Relaxed point defects in YLiMo6Se8 (P1)

Each is one defect in a periodic cell, named by the atoms that it adds and removes. Nearby atoms may have rearranged, and its site needn't be the most stable one. Unless it was free, the lattice is the bulk crystal's, which may come from another functional.

One Se vacancy (Li4Mo24Se31Y4), relaxed in r2SCAN:
63
Lattice="-6.4188 -5.8081 -6.6472 -6.4655 -6.8198 7.5691 -13.9406 -0.0013 14.2645" pbc="T T T"
Mo -10.083 -7.404 -2.367
Se -7.844 -7.199 -1.146
Se -11.257 -8.389 -0.205
Li -9.832 -5.805 0.406
Se -8.54 -3.48 1.043
Y -13.42 -7.175 1.18
Se -11.996 -4.673 1.913
Mo -3.801 -2.936 1.949
Se -2.484 -0.717 2.066
Mo -10.27 -9.206 2.427
Se -8.948 -6.977 2.53
Se -5.848 -1.714 3.033
Mo -9.748 -4.511 3.261
Se -12.318 -8.003 3.515
Mo -14.911 -8.604 3.861
Mo -4.973 -3.889 4.134
Mo -11.425 -10.173 4.607
Se -7.585 -4.421 4.628
Mo -10.135 -7.867 4.755
Mo -17.095 -7.415 4.786
Se -14.027 -10.752 5.085
Se -10.96 -5.373 5.426
Mo -9.606 -3.184 5.566
Se -17.391 -11.747 5.893
Mo -16.052 -9.542 6.031
Se -7.89 -7.661 5.964
Se -14.862 -7.176 5.997
Se -11.29 -8.879 6.927
Se -18.251 -8.427 6.944
Li -9.882 -6.342 7.496
Li -16.856 -5.755 7.568
Se -8.578 -3.998 8.154
Se -15.526 -3.483 8.178
Y -13.467 -7.73 8.279
Y -20.376 -7.121 8.311
Se -12.038 -5.237 9.048
Se -19.002 -4.679 9.014
Mo -10.795 -2.95 9.118
Se -9.483 -0.728 9.203
Mo -17.205 -9.201 9.578
Se -15.849 -6.952 9.72
Se -12.881 -1.82 10.221
Mo -9.767 -5.061 10.37
Mo -16.696 -4.464 10.413
Se -19.269 -7.994 10.631
Mo -14.918 -9.084 10.977
Mo -21.861 -8.618 10.97
Mo -11.92 -3.933 11.303
Mo -18.388 -10.165 11.747
Mo -17.087 -7.869 11.894
Se -20.991 -10.768 12.2
Se -17.911 -5.385 12.532
Mo -16.558 -3.207 12.608
Se -24.375 -11.738 12.987
Mo -23.018 -9.546 13.133
Se -14.841 -7.625 13.101
Se -18.256 -8.876 14.058
Li -16.868 -6.293 14.636
Se -15.529 -4 15.231
Y -20.442 -7.714 15.448
Se -18.995 -5.235 16.145
Mo -16.736 -5.06 17.478
Mo -21.932 -9.111 18.108
